Relaxed surfaces of NaRbAl2Si2 (Pmma)

Miller indices refer to the conventional cell with roughly a = 5.9 Å, b = 5.9 Å, c = 8.8 Å. A slab's termination, or an adsorbate's site, needn't be the most stable one. Unless it was free, the lattice is the bulk crystal's, which may come from another functional.

A (001) slab with H added as an adsorbate (4 Al, 1 H, 2 Na, 2 Rb and 4 Si atoms), relaxed in RPBE with the first 8 atoms held:
13
Lattice="5.939 0 0 0 5.9901 0 0 0 22.5455" pbc="T T F"
Rb 2.969 4.493 6.65
Na 0 1.498 7.54
Si 2.969 1.498 8.461
Si 0 4.493 8.52
Al 1.519 0 10.023
Al 4.42 0 10.023
Al 1.519 2.995 10.023
Al 4.42 2.995 10.023
Si 0 1.498 11.379
Si 2.97 4.493 11.593
Na 0 4.493 12.456
H 5.938 1.498 12.949
Rb 2.971 1.498 13.409

A (001) slab with H added as an adsorbate (4 Al, 1 H, 2 Na, 2 Rb and 4 Si atoms), relaxed in RPBE with the first 8 atoms held:
13
Lattice="5.939 0 0 0 5.9901 0 0 0 22.5455" pbc="T T F"
Rb 2.969 4.493 6.65
Na 0 1.498 7.54
Si 2.969 1.498 8.461
Si 0 4.493 8.52
Al 1.519 0 10.023
Al 4.42 0 10.023
Al 1.519 2.995 10.023
Al 4.42 2.995 10.023
Si 0 1.488 11.471
Si 2.97 4.514 11.562
Na 0.004 4.454 12.962
Rb 2.987 2.086 14.245
H 5.925 3.255 14.735

A (001) slab with OH added as an adsorbate (4 Al, 1 H, 2 Na, 1 O, 2 Rb and 4 Si atoms), relaxed in RPBE with the first 8 atoms held:
14
Lattice="5.939 0 0 0 5.9901 0 0 0 22.5455" pbc="T T F"
Rb 2.969 4.493 6.65
Na 0 1.498 7.54
Si 2.969 1.498 8.461
Si 0 4.493 8.52
Al 1.519 0 10.023
Al 4.42 0 10.023
Al 1.519 2.995 10.023
Al 4.42 2.995 10.023
Si 0 1.507 11.472
Si 2.969 4.474 11.565
Na 0 4.516 13.021
Rb 2.969 0.562 14.537
O 0 5.577 14.983
H 0 5.099 15.828

A (001) slab with OH added as an adsorbate (4 Al, 1 H, 2 Na, 1 O, 2 Rb and 4 Si atoms), relaxed in RPBE with the first 8 atoms held:
14
Lattice="5.939 0 0 0 5.9901 0 0 0 22.5455" pbc="T T F"
Rb 2.969 4.493 6.65
Na 0 1.498 7.54
Si 2.969 1.498 8.461
Si 0 4.493 8.52
Al 1.519 0 10.023
Al 4.42 0 10.023
Al 1.519 2.995 10.023
Al 4.42 2.995 10.023
Si 0 1.501 11.401
Si 2.969 4.476 11.613
Na 0 4.682 12.575
O 0 1.155 13.219
Rb 2.969 1.418 13.452
H 0 1.981 13.749

A (001) slab (4 Al, 2 Na, 2 Rb and 4 Si atoms), relaxed in RPBE with the first 8 atoms held:
12
Lattice="5.939 0 0 0 5.9901 0 0 0 22.5455" pbc="T T F"
Rb 2.969 4.493 6.65
Na 0 1.498 7.54
Si 2.969 1.498 8.461
Si 0 4.493 8.52
Al 1.519 0 10.023
Al 4.42 0 10.023
Al 1.519 2.995 10.023
Al 4.42 2.995 10.023
Si 5.937 1.493 11.526
Si 2.968 4.49 11.585
Na 5.936 4.485 12.513
Rb 2.969 1.491 13.396
